Relaxed surfaces of GeSeS (P21/c)

Miller indices refer to the conventional cell with roughly a = 6.8 Å, b = 16.9 Å, c = 12.4 Å, beta = 90.2°. A slab's termination, or an adsorbate's site, needn't be the most stable one. Unless it was free, the lattice is the bulk crystal's, which may come from another functional.

A (001) slab (16 Ge, 16 S and 16 Se atoms), relaxed in r2SCAN:
48
Lattice="6.7965 0 0 0 16.8191 0 0 0 23.3846" pbc="T T F"
Se 5.263 0.626 6.997
Se 1.867 10.33 6.972
S 0.523 13.861 6.96
S 3.928 13.984 6.959
S 4.602 4.298 7.281
S 1.211 6.669 7.273
Se 1.268 3.022 8.007
Se 4.672 7.949 8.014
Ge 5.744 2.599 8.211
Ge 2.351 8.369 8.202
Ge 5.605 13.615 8.376
Ge 2.208 14.201 8.371
Ge 1.237 5.188 8.931
Ge 4.625 5.781 8.938
Ge 1.083 11.005 9.107
Ge 4.498 16.785 9.144
Se 5.561 11.441 9.288
Se 2.175 16.356 9.336
S 2.241 12.705 10.014
S 5.627 15.069 10.06
S 6.311 5.412 10.346
Se 1.558 9.041 10.34
Se 4.988 1.93 10.362
S 2.907 5.559 10.353
Se 5.238 7.778 13.045
S 3.889 11.26 13.032
S 0.486 11.407 13.038
Se 1.808 14.889 13.023
S 1.169 1.751 13.325
S 4.555 4.115 13.371
Se 4.621 0.463 14.049
Se 1.236 5.378 14.096
Ge 2.298 0.035 14.24
Ge 5.713 5.814 14.278
Ge 2.172 11.038 14.447
Ge 5.56 11.631 14.453
Ge 4.588 2.618 15.014
Ge 1.191 3.204 15.008
Ge 4.446 8.45 15.183
Ge 1.052 14.221 15.173
Se 2.124 8.87 15.371
Se 5.528 13.797 15.377
S 5.586 10.15 16.111
S 2.195 12.522 16.103
S 2.869 2.835 16.426
S 6.273 2.958 16.424
Se 4.93 6.489 16.413
Se 1.533 16.193 16.388
